Relaxed crystal structures

LaTa3O9 (Pnma), relaxed in HSE06:
{"group": "Pnma", "cell": {"a": 6.563, "b": 7.68, "c": 12.541}, "sites": [["La", "4c", 0.0495, 0.25, 0.5258], ["Ta", "4a", 0, 0, 0], ["Ta", "8d", 0.2178, 0.0021, 0.2842], ["O", "4c", 0.191, 0.25, 0.3178], ["O", "4c", 0.2942, 0.25, 0.7977], ["O", "4c", 0.4377, 0.25, 0.5194], ["O", "8d", 0.0262, 0.0308, 0.1563], ["O", "8d", 0.0904, 0.0186, 0.6668], ["O", "8d", 0.2155, 0.5263, 0.4572]]}

LaSiBO5 (P31), relaxed in HSE06:
{"group": "P3_1", "cell": {"a": 6.897, "c": 6.706}, "sites": [["La", "3a", -0.0006, 0.4115, 0], ["Si", "3a", -0.0014, 0.4127, 0.5012], ["B", "3a", 0.1003, 0.1139, 0.3076], ["O", "3a", -0.0581, 0.9479, 0.4433], ["O", "3a", 0.1362, 0.6053, 0.661], ["O", "3a", 0.1525, 0.3461, 0.3579], ["O", "3a", 0.3294, 0.1389, 0.3145], ["O", "3a", 0.5461, 0.399, 0.6721]]}

LaTmO3 (Pnma), relaxed in HSE06:
{"group": "Pnma", "cell": {"a": 6.007, "b": 8.404, "c": 5.816}, "sites": [["La", "4c", 0.0489, 0.25, 0.4844], ["Tm", "4a", 0, 0, 0], ["O", "4c", 0.4467, 0.25, 0.6234], ["O", "8d", 0.1966, 0.5661, 0.6951]]}

NaLaW2O8 (I-4), relaxed in HSE06:
{"group": "I-4", "cell": {"a": 5.378, "c": 11.611}, "sites": [["Na", "2a", 0, 0, 0], ["La", "2c", 0, 0.5, 0.25], ["W", "2b", 0, 0, 0.5], ["W", "2d", 0, 0.5, 0.75], ["O", "8g", 0.1395, 0.2346, 0.4136], ["O", "8g", 0.1487, 0.7364, 0.8321]]}

SrLaAlO4 (P212121), relaxed in HSE06:
{"group": "P2_12_12_1", "cell": {"a": 5.776, "b": 7.109, "c": 9.765}, "sites": [["Sr", "4a", 0.0307, 0.0857, 0.4198], ["La", "4a", 0.0202, 0.2414, 0.8036], ["Al", "4a", 0.0138, 0.5319, 0.4094], ["O", "4a", -0.0058, 0.3955, 0.5597], ["O", "4a", 0.1023, 0.7595, 0.4541], ["O", "4a", 0.2402, 0.4578, 0.3018], ["O", "4a", 0.2398, 0.9981, 0.1869]]}
